Relaxed structures from a DFT study of the etch step *Hf + *OH + HCl(g) → *Hf-Cl + H2O(g) (HCl turning OH into H2O; once the site has reacted with 1 HCl) on bare monoclinic HfO2(-111)

They can include metastable forms and reference structures, such as a clean host or a free molecule. Learned potentials proposed many of the starting structures, and made any amorphous part.

A slab (Cl2Hf36O71), relaxed in r2SCAN+rVV10 with the first 36 atoms held:
109
Lattice="11.8704 0 0 -4.9449 11.0328 0 0 0 25" pbc="T T F"
O 7.925 3.174 6
O 2.319 6.852 6
O -3.286 10.529 6
O 10.59 0.415 6.448
O 4.985 4.093 6.448
O -0.62 7.771 6.448
O 4.385 0.5 6.553
O -1.22 4.177 6.553
O 5.045 7.855 6.553
O 8.164 0.628 6.949
Hf 9.442 2.306 6.904
O 2.559 4.306 6.949
Hf 3.837 5.984 6.904
O -3.046 7.983 6.949
Hf -1.768 9.662 6.904
O 1.771 1.988 7.136
O 8.036 5.665 7.136
O 2.431 9.343 7.136
Hf 3.791 2.556 7.16
Hf -1.815 6.234 7.16
Hf 4.451 9.911 7.16
Hf 6.25 0.095 7.445
Hf 0.579 0.316 7.425
Hf 0.645 3.773 7.445
Hf 6.844 3.994 7.425
Hf 6.91 7.45 7.445
Hf 1.239 7.671 7.425
O 5.826 2.099 7.943
O 0.221 5.776 7.943
O 6.486 9.454 7.943
O -0.571 2.208 8.154
O 5.695 5.886 8.154
O 0.089 9.564 8.154
O 8.513 3.061 8.492
O 2.908 6.738 8.492
O -2.697 10.416 8.492
O 3.729 2.902 9.132
O -1.869 6.57 9.122
O 4.403 10.262 9.128
O 6.641 0.185 9.496
O 1.034 3.845 9.505
O 7.294 7.545 9.492
O 0.237 0.279 9.727
O 6.484 3.946 9.73
O 0.883 7.621 9.74
Hf 5.481 2.029 10.023
Hf -0.099 5.701 10.04
Hf 6.142 9.38 10.029
O 4.214 0.427 10.167
O -1.38 4.097 10.213
O 4.868 7.795 10.189
Hf -0.298 2.248 10.29
Hf 5.975 5.939 10.292
Hf 0.387 9.598 10.284
Hf 8.527 3.551 10.483
Hf 2.921 7.21 10.517
Hf -2.658 10.875 10.465
O 9.645 1.682 10.582
O 4.049 5.352 10.577
O -1.555 9.024 10.597
Hf 8.372 0.081 10.74
Hf -2.845 7.426 10.725
Hf 2.768 3.798 10.76
O 8.009 5.522 11.033
O 2.44 9.197 11.039
O 1.772 1.829 11.059
O 7.225 1.934 11.272
O 1.626 5.595 11.277
O -3.983 9.289 11.269
O 4.499 2.863 11.633
O -1.155 6.502 11.608
O 5.204 10.271 11.633
O 6.012 6.48 12.293
O 0.454 10.167 12.268
O -0.232 2.677 12.374
O 8.872 3.579 12.586
O 3.241 7.247 12.627
O -2.366 10.947 12.589
O 8.056 0.021 12.826
O -3.172 7.38 12.82
O 2.389 3.669 12.857
Hf 1.561 1.7 13.192
Hf 7.625 2.001 13.323
O 0.794 7.508 13.283
Hf 2.096 9.112 13.349
Hf -3.599 9.365 13.322
Hf 7.622 5.521 13.354
Hf 2.035 5.713 13.448
Hf 4.512 3.213 13.59
O 6.529 3.792 13.56
Hf -1.135 6.923 13.558
Hf 5.164 10.615 13.595
O 0.271 0.173 13.657
Hf -1.312 3.561 13.799
O 0.07 5.149 13.8
O 5.761 1.47 13.916
Hf 5.017 7.167 13.931
O 6.387 8.865 13.852
Hf -0.479 10.814 13.882
O 4.07 5.167 13.975
O 9.501 1.669 14.221
O -1.722 8.978 14.189
O 3.297 1.647 14.295
O -2.361 5.365 14.292
O 3.987 9.113 14.259
O 6.587 6.308 14.794
O 0.995 9.897 14.775
Cl 0.438 2.647 15.419
Cl 2.534 6.858 15.654
